Relaxed structures from a DFT study of the aqueous cleavage of the Si-C bond of Si(CH3)2(OH)-CH3 (a cluster model of a low-k organosilicate) by OH⁻; 3 further explicit waters

They can include metastable forms and fragments. Learned potentials proposed many of the starting structures.

The reactants' complex (3 C, 17 H, 5 O and 1 Si atoms, charge -1, singlet), relaxed in B3LYP-D4 in a continuum of water:
26
pbc="F F F"
C 1.166 2.274 0.543
Si 0.02 0.807 0.812
C -1.759 1.405 0.688
O 0.307 -0.352 -0.302
C 0.309 0.132 2.543
O -1.175 -2.484 -0.221
O -0.119 0.237 -2.797
O 2.708 -1.398 -0.369
O -1.819 -1.994 -2.906
H 0.985 3.068 1.287
H 2.223 1.969 0.625
H 1.02 2.711 -0.46
H -1.965 1.825 -0.311
H -1.974 2.189 1.434
H -2.467 0.575 0.856
H -0.577 -1.659 -0.215
H 0.123 0.901 3.313
H 1.349 -0.219 2.661
H -0.358 -0.722 2.751
H -0.574 -3.232 -0.089
H 0.722 0.116 -3.26
H 0.083 0.035 -1.819
H 2.883 -1.717 0.528
H 1.784 -0.988 -0.319
H -1.655 -2.278 -1.978
H -1.239 -1.203 -2.994

The products' complex (3 C, 17 H, 5 O and 1 Si atoms, charge -1, singlet), relaxed in B3LYP-D4 in a continuum of water:
26
pbc="F F F"
C 2.227 -0.407 0.273
Si 0.894 0.823 -0.192
C 1.601 2.184 -1.26
O -0.369 0.09 -0.877
C -1.133 -1.538 2.581
O 0.436 1.642 1.215
O -2.81 0.516 0.018
O -0.476 -2.531 -0.996
O -0.998 0.659 -3.37
H 1.844 -1.152 0.991
H 3.094 0.095 0.735
H 2.585 -0.952 -0.617
H 0.833 2.936 -1.504
H 2.437 2.699 -0.758
H 1.981 1.771 -2.21
H -0.668 -2.819 -0.092
H -1.782 -1.99 1.816
H -0.091 -1.555 2.23
H -1.444 -0.496 2.751
H 0.031 1.096 1.906
H -2.839 0.11 0.896
H -1.867 0.361 -0.299
H -1.218 -2.104 3.519
H -0.419 -1.526 -0.931
H -1.104 1.62 -3.409
H -0.745 0.468 -2.414

An intermediate (3 C, 17 H, 5 O and 1 Si atoms, charge -1, singlet), relaxed in B3LYP-D4 in a continuum of water:
26
pbc="F F F"
C 0.009 0.947 1.375
Si -0.435 0.026 -0.222
C -1.963 -1.093 -0.363
O 0.57 -1.485 0.494
C 0.71 0.093 -1.732
O -1.389 1.549 -0.738
O -0.402 -2.319 2.818
O 3.16 -0.941 0.706
O 0.161 3.621 -1.325
H 0.837 0.492 1.936
H 0.267 1.997 1.163
H -0.874 0.967 2.038
H -1.702 -2.105 -0.713
H -2.736 -0.687 -1.035
H -2.424 -1.21 0.634
H 0.512 -2.245 -0.103
H 0.217 0.544 -2.609
H 1.09 -0.9 -2.022
H 1.59 0.719 -1.498
H -1.913 1.385 -1.535
H -1.328 -2.038 2.819
H -0.044 -1.999 1.935
H 2.178 -1.14 0.622
H 3.318 -0.239 0.058
H -0.416 2.827 -1.104
H 1.006 3.235 -1.6
